Relaxed surfaces of GaN (Fm-3m)

Miller indices refer to the conventional cell with roughly a = 4.3 Å. A slab's termination, or an adsorbate's site, needn't be the most stable one. Unless it was free, the lattice is the bulk crystal's, which may come from another functional.

A (100) slab (4 Ga and 4 N atoms), relaxed in r2SCAN:
8
Lattice="2.9816 0 0 0 2.9816 0 0 0 20.265" pbc="T T F"
Ga 0 0 7.019
N 1.491 1.491 6.964
N 0 0 9.084
Ga 1.491 1.491 9.068
Ga 0 0 11.197
N 1.491 1.491 11.181
Ga 1.491 1.491 13.246
N 0 0 13.301

A (100) slab with H added as an adsorbate (16 Ga, 1 H and 16 N atoms, net moment 0.3 μB), relaxed in r2SCAN with the first 16 atoms held:
33
Lattice="5.9633 0 0 0 5.9633 0 0 0 20.265" pbc="T T F"
N 1.491 1.491 5.714
N 4.472 1.491 5.714
N 1.491 4.472 5.714
N 4.472 4.472 5.714
Ga 0 0 5.769
Ga 2.982 0 5.769
Ga 0 2.982 5.769
Ga 2.982 2.982 5.769
N 0 0 7.834
N 2.982 0 7.834
Ga 1.491 1.491 7.818
Ga 4.472 1.491 7.818
N 0 2.982 7.834
N 2.982 2.982 7.834
Ga 1.491 4.472 7.818
Ga 4.472 4.472 7.818
Ga 0 0 9.796
Ga 2.981 0 9.989
N 1.46 1.46 9.977
N 4.504 1.459 9.978
Ga 0 2.981 9.989
Ga 2.982 2.982 9.956
N 1.459 4.504 9.978
N 4.504 4.504 9.978
N 2.983 2.982 12.044
N 2.979 0.001 12.088
Ga 1.517 1.517 12.056
Ga 4.447 1.516 12.056
N 0.001 2.98 12.088
Ga 1.516 4.447 12.056
Ga 4.447 4.447 12.057
N 5.96 5.961 12.47
H 5.962 5.963 13.496

A (100) slab (16 Ga and 16 N atoms), relaxed in r2SCAN with the first 16 atoms held:
32
Lattice="5.9633 0 0 0 5.9633 0 0 0 20.265" pbc="T T F"
N 1.491 1.491 5.714
N 4.472 1.491 5.714
N 1.491 4.472 5.714
N 4.472 4.472 5.714
Ga 0 0 5.769
Ga 2.982 0 5.769
Ga 0 2.982 5.769
Ga 2.982 2.982 5.769
N 0 0 7.834
N 2.982 0 7.834
Ga 1.491 1.491 7.818
Ga 4.472 1.491 7.818
N 0 2.982 7.834
N 2.982 2.982 7.834
Ga 1.491 4.472 7.818
Ga 4.472 4.472 7.818
Ga 2.962 0.019 9.945
N 1.492 1.492 9.916
N 4.474 1.49 9.943
Ga 0.019 2.962 9.945
Ga 3.001 3.001 9.945
N 1.49 4.474 9.943
N 4.472 4.472 9.916
Ga 5.944 5.944 9.945
Ga 1.494 1.494 11.995
Ga 4.474 1.49 12.018
Ga 1.49 4.474 12.017
Ga 4.472 4.472 11.995
N 2.869 0.112 12.067
N 0.112 2.87 12.067
N 3.093 3.093 12.067
N 5.85 5.851 12.068

A (100) slab (16 Ga and 16 N atoms), relaxed in HSE06+D4 with the first 16 atoms held:
32
Lattice="5.9633 0 0 0 5.9633 0 0 0 20.265" pbc="T T F"
N 1.491 1.491 5.714
N 4.472 1.491 5.714
N 1.491 4.472 5.714
N 4.472 4.472 5.714
Ga 0 0 5.769
Ga 2.982 0 5.769
Ga 0 2.982 5.769
Ga 2.982 2.982 5.769
N 0 0 7.834
N 2.982 0 7.834
Ga 1.491 1.491 7.818
Ga 4.472 1.491 7.818
N 0 2.982 7.834
N 2.982 2.982 7.834
Ga 1.491 4.472 7.818
Ga 4.472 4.472 7.818
Ga 2.964 0.025 9.905
N 1.494 1.494 9.873
N 4.478 1.483 9.902
Ga 0.025 2.964 9.905
Ga 3.008 3.008 9.888
N 1.483 4.478 9.902
N 4.462 4.462 9.869
Ga 5.947 5.947 9.908
Ga 4.566 1.458 11.944
Ga 1.635 1.635 11.922
Ga 4.443 4.443 11.919
Ga 1.458 4.566 11.944
N 2.853 0.116 12.003
N 0.116 2.854 12.003
N 3.078 3.078 11.996
N 5.796 5.798 12.013

A (100) slab with H added as an adsorbate (16 Ga, 1 H and 16 N atoms), relaxed in HSE06+D4 with the first 16 atoms held:
33
Lattice="5.9633 0 0 0 5.9633 0 0 0 20.265" pbc="T T F"
N 1.491 1.491 5.714
N 4.472 1.491 5.714
N 1.491 4.472 5.714
N 4.472 4.472 5.714
Ga 0 0 5.769
Ga 2.982 0 5.769
Ga 0 2.982 5.769
Ga 2.982 2.982 5.769
N 0 0 7.834
N 2.982 0 7.834
Ga 1.491 1.491 7.818
Ga 4.472 1.491 7.818
N 0 2.982 7.834
N 2.982 2.982 7.834
Ga 1.491 4.472 7.818
Ga 4.472 4.472 7.818
Ga 0 0 9.774
Ga 2.982 0 9.934
N 1.458 1.458 9.929
N 4.505 1.458 9.929
Ga 0 2.982 9.934
Ga 2.981 2.98 9.906
N 1.458 4.505 9.929
N 4.505 4.505 9.928
Ga 1.517 1.517 11.977
Ga 4.445 1.518 11.976
N 2.98 2.98 11.972
N 5.962 2.985 12.02
Ga 1.518 4.445 11.976
Ga 4.444 4.444 11.975
N 2.984 5.961 12.02
N 0.003 0.004 12.374
H 5.962 0 13.396

A (100) slab with O added as an adsorbate (16 Ga, 16 N and 1 O atoms), relaxed in r2SCAN with the first 16 atoms held:
33
Lattice="5.9633 0 0 0 5.9633 0 0 0 20.265" pbc="T T F"
N 1.491 1.491 5.714
N 4.472 1.491 5.714
N 1.491 4.472 5.714
N 4.472 4.472 5.714
Ga 0 0 5.769
Ga 2.982 0 5.769
Ga 0 2.982 5.769
Ga 2.982 2.982 5.769
N 0 0 7.834
N 2.982 0 7.834
Ga 1.491 1.491 7.818
Ga 4.472 1.491 7.818
N 0 2.982 7.834
N 2.982 2.982 7.834
Ga 1.491 4.472 7.818
Ga 4.472 4.472 7.818
N 1.489 1.483 9.949
Ga 0.005 2.97 9.935
Ga 2.98 2.994 9.904
N 1.511 4.484 9.918
N 4.448 4.476 9.923
Ga 5.962 5.955 9.939
Ga 2.977 0.031 9.977
N 4.477 1.473 9.97
N 0.017 2.965 11.917
Ga 1.547 4.442 12
Ga 4.435 4.41 11.993
N 2.952 0.123 12.064
Ga 1.523 1.616 12.086
Ga 4.422 1.605 12.084
N 2.991 3.067 12.122
N 5.952 5.567 12.14
O 5.935 0.707 13.059

A (100) slab with O added as an adsorbate (16 Ga, 16 N and 1 O atoms), relaxed in r2SCAN with the first 16 atoms held:
33
Lattice="5.9633 0 0 0 5.9633 0 0 0 20.265" pbc="T T F"
N 1.491 1.491 5.714
N 4.472 1.491 5.714
N 1.491 4.472 5.714
N 4.472 4.472 5.714
Ga 0 0 5.769
Ga 2.982 0 5.769
Ga 0 2.982 5.769
Ga 2.982 2.982 5.769
N 0 0 7.834
N 2.982 0 7.834
Ga 1.491 1.491 7.818
Ga 4.472 1.491 7.818
N 0 2.982 7.834
N 2.982 2.982 7.834
Ga 1.491 4.472 7.818
Ga 4.472 4.472 7.818
Ga 0.001 3.192 9.993
Ga 2.982 3.189 10.012
N 1.491 4.341 9.969
N 4.474 4.341 9.968
Ga 1.475 0.156 10.667
Ga 4.491 0.155 10.667
N 0.001 1.405 10.688
N 2.983 1.371 10.656
Ga 2.983 1.242 12.708
N 1.463 0.118 12.769
N 4.504 0.118 12.766
Ga 0.002 1.387 12.762
N 2.982 3.139 12.922
Ga 1.46 4.279 13.319
Ga 4.504 4.28 13.322
N 5.963 3.17 13.404
O 2.984 3.76 14.43

A (100) slab with O added as an adsorbate (16 Ga, 16 N and 1 O atoms, net moment 1.8 μB), relaxed in r2SCAN with the first 16 atoms held:
33
Lattice="5.9633 0 0 0 5.9633 0 0 0 20.265" pbc="T T F"
N 1.491 1.491 5.714
N 4.472 1.491 5.714
N 1.491 4.472 5.714
N 4.472 4.472 5.714
Ga 0 0 5.769
Ga 2.982 0 5.769
Ga 0 2.982 5.769
Ga 2.982 2.982 5.769
N 0 0 7.834
N 2.982 0 7.834
Ga 1.491 1.491 7.818
Ga 4.472 1.491 7.818
N 0 2.982 7.834
N 2.982 2.982 7.834
Ga 1.491 4.472 7.818
Ga 4.472 4.472 7.818
N 1.498 4.374 9.942
N 4.467 4.374 9.942
Ga 0.001 3.231 10.026
N 2.984 1.337 10.503
Ga 2.983 3.297 10.502
Ga 1.459 0.168 10.712
Ga 4.508 0.167 10.712
N 0.001 1.453 10.685
N 2.983 3.188 12.519
Ga 2.983 1.286 12.711
N 1.456 0.157 12.751
N 4.511 0.157 12.751
Ga 0.002 1.456 12.801
N 0.002 3.253 13.408
Ga 1.564 4.279 13.449
Ga 4.403 4.279 13.449
O 2.983 4.291 14.67

A (100) slab with O added as an adsorbate (16 Ga, 16 N and 1 O atoms), relaxed in r2SCAN with the first 16 atoms held:
33
Lattice="5.9633 0 0 0 5.9633 0 0 0 20.265" pbc="T T F"
N 1.491 1.491 5.714
N 4.472 1.491 5.714
N 1.491 4.472 5.714
N 4.472 4.472 5.714
Ga 0 0 5.769
Ga 2.982 0 5.769
Ga 0 2.982 5.769
Ga 2.982 2.982 5.769
N 0 0 7.834
N 2.982 0 7.834
Ga 1.491 1.491 7.818
Ga 4.472 1.491 7.818
N 0 2.982 7.834
N 2.982 2.982 7.834
Ga 1.491 4.472 7.818
Ga 4.472 4.472 7.818
Ga 0.002 3.205 10.02
Ga 2.983 3.192 10.001
N 1.498 4.349 9.956
N 4.468 4.349 9.956
N 0.004 1.381 10.606
Ga 1.495 0.166 10.654
Ga 4.476 0.166 10.653
N 2.985 1.438 10.798
N 1.431 0.062 12.703
N 4.543 0.063 12.7
Ga 0.005 1.334 12.691
Ga 2.987 1.096 12.842
N 0.008 3.151 13.092
Ga 1.429 4.273 13.292
Ga 4.55 4.274 13.291
N 2.991 3.625 13.935
O 2.992 2.234 14.259

A (100) slab with O added as an adsorbate (16 Ga, 16 N and 1 O atoms), relaxed in r2SCAN with the first 16 atoms held:
33
Lattice="5.9633 0 0 0 5.9633 0 0 0 20.265" pbc="T T F"
N 1.491 1.491 5.714
N 4.472 1.491 5.714
N 1.491 4.472 5.714
N 4.472 4.472 5.714
Ga 0 0 5.769
Ga 2.982 0 5.769
Ga 0 2.982 5.769
Ga 2.982 2.982 5.769
N 0 0 7.834
N 2.982 0 7.834
Ga 1.491 1.491 7.818
Ga 4.472 1.491 7.818
N 0 2.982 7.834
N 2.982 2.982 7.834
Ga 1.491 4.472 7.818
Ga 4.472 4.472 7.818
N 4.472 4.341 9.888
Ga 0 3.203 10.001
Ga 2.98 3.204 10
N 1.49 4.361 10.017
Ga 4.469 0.152 10.628
Ga 1.487 0.172 10.744
N 2.989 1.425 10.747
N 5.95 1.424 10.745
N 4.473 5.573 12.445
N 1.489 0.177 12.823
Ga 0.089 1.471 12.789
Ga 2.883 1.473 12.79
Ga 4.471 3.958 13.284
Ga 1.489 4.333 13.274
O 4.468 0.724 13.453
N 0.099 3.176 13.489
N 2.88 3.176 13.493
